Relaxed surfaces of SnGe7P16 (Pm)

Miller indices refer to the conventional cell with roughly a = 15.0 Å, b = 3.5 Å, c = 10.4 Å, beta = 90.1°. A slab's termination, or an adsorbate's site, needn't be the most stable one. Unless it was free, the lattice is the bulk crystal's, which may come from another functional.

A (100) slab (7 Ge, 16 P and 1 Sn atoms), relaxed in r2SCAN with the first 8 atoms held:
24
Lattice="3.526 0 0 0 10.4195 0 0 0 27.5689" pbc="T T F"
Ge 1.763 9.685 11.553
P 0 0.655 12.147
P 0 6.616 12.303
P 1.763 7.852 13.053
P 1.763 2.923 14.7
P 0 10.085 15.523
P 0 4.07 15.578
Ge 1.763 1.043 16.124
P 1.763 2.389 7.165
P 0 5.665 7.834
P 0 1.29 8.093
Ge 1.763 4.318 8.492
P 1.763 8.976 9.337
Sn 0 7.288 9.781
Ge 0 2.158 10.353
P 1.763 3.626 10.721
P 1.763 7.047 16.785
Ge 0 8.492 17.24
Ge 0 3.305 17.865
P 1.763 1.858 18.312
Ge 1.763 6.233 18.972
P 0 9.252 19.529
P 0 4.873 19.603
P 1.763 8.103 20.398

A (100) slab (7 Ge, 16 P and 1 Sn atoms), relaxed in r2SCAN with the first 9 atoms held:
24
Lattice="3.526 0 0 0 10.4195 0 0 0 27.6625" pbc="T T F"
Ge 1.763 6.252 11.449
P 0 4.872 12.045
P 0 9.285 11.991
P 1.763 8.137 12.869
P 1.763 2.637 14.61
P 0 5.936 15.307
P 0 1.536 15.544
Ge 1.763 4.572 15.937
P 1.763 9.25 16.804
P 1.763 2.896 7.163
P 0 4.044 8.032
P 0 10.082 7.962
Ge 1.763 1.025 8.589
P 1.763 7.07 9.261
Ge 0 8.52 9.705
Ge 0 3.284 10.321
P 1.763 1.84 10.777
Sn 0 7.567 17.251
Ge 0 2.403 17.807
P 1.763 3.875 18.164
Ge 1.763 9.967 19.015
P 0 0.927 19.624
P 0 6.908 19.776
P 1.763 8.144 20.517
